Relaxed crystal structures

ScPd2Si2 (I4/mmm), relaxed in r2SCAN:
{"group": "I4/mmm", "cell": {"a": 3.992, "c": 10.041}, "sites": [["Sc", "2a", 0, 0, 0], ["Pd", "4d", 0, 0.5, 0.25], ["Si", "4e", 0, 0, 0.3875]]}

ScAu2Si2 (I4/mmm), relaxed in r2SCAN:
{"group": "I4/mmm", "cell": {"a": 4.157, "c": 10.161}, "sites": [["Sc", "2a", 0, 0, 0], ["Au", "4d", 0, 0.5, 0.25], ["Si", "4e", 0, 0, 0.3898]]}

ScMgPd4Si4 (P4/mmm), no spin, relaxed in r2SCAN:
{"group": "P4/mmm", "cell": {"a": 4.035, "c": 9.913}, "sites": [["Sc", "1a", 0, 0, 0], ["Mg", "1d", 0.5, 0.5, 0.5], ["Pd", "4i", 0, 0.5, 0.2537], ["Si", "2g", 0, 0, 0.3857], ["Si", "2h", 0.5, 0.5, 0.1141]]}

Sc2CuSi3 (P6/mmm), relaxed in r2SCAN:
{"group": "P6/mmm", "cell": {"a": 7.797, "c": 3.753}, "sites": [["Sc", "1a", 0, 0, 0], ["Sc", "3f", 0.5, 0, 0], ["Cu", "2d", "1/3", "2/3", 0.5], ["Si", "6m", 0.1697, 0.3394, 0.5]]}

ScAg2Si2 (I4/mmm), no spin, relaxed in r2SCAN:
{"group": "I4/mmm", "cell": {"a": 3.999, "c": 10.891}, "sites": [["Sc", "2a", 0, 0, 0], ["Ag", "4d", 0, 0.5, 0.25], ["Si", "4e", 0, 0, 0.3974]]}

ScPdZnSi2 (I-4m2), relaxed in r2SCAN:
{"group": "I-4m2", "cell": {"a": 3.877, "c": 10.485}, "sites": [["Sc", "2a", 0, 0, 0], ["Pd", "2c", 0, 0.5, 0.25], ["Zn", "2d", 0, 0.5, 0.75], ["Si", "4e", 0, 0, 0.3924]]}

ScPdAgSi2 (I-4m2), no spin, relaxed in r2SCAN:
{"group": "I-4m2", "cell": {"a": 3.986, "c": 10.467}, "sites": [["Sc", "2a", 0, 0, 0], ["Pd", "2c", 0, 0.5, 0.25], ["Ag", "2d", 0, 0.5, 0.75], ["Si", "4e", 0, 0, 0.3928]]}

ScZn2Si2 (I4/mmm), no spin, relaxed in r2SCAN:
{"group": "I4/mmm", "cell": {"a": 3.87, "c": 10.854}, "sites": [["Sc", "2a", 0, 0, 0], ["Zn", "4d", 0, 0.5, 0.25], ["Si", "4e", 0, 0, 0.3943]]}

Sc2Pd3AgSi4 (P4/nmm), relaxed in r2SCAN:
{"group": "P4/nmm", "origin": 1, "cell": {"a": 3.991, "c": 20.542}, "sites": [["Ag", "2a", 0, 0, 0], ["Pd", "2b", 0, 0, 0.5], ["Pd", "4f", 0, 0, 0.2552], ["Sc", "2c", 0, 0.5, 0.8676], ["Sc", "2c", 0, 0.5, 0.3769], ["Si", "2c", 0, 0.5, 0.0791], ["Si", "2c", 0, 0.5, 0.1887], ["Si", "2c", 0, 0.5, 0.6771], ["Si", "2c", 0, 0.5, 0.567]]}
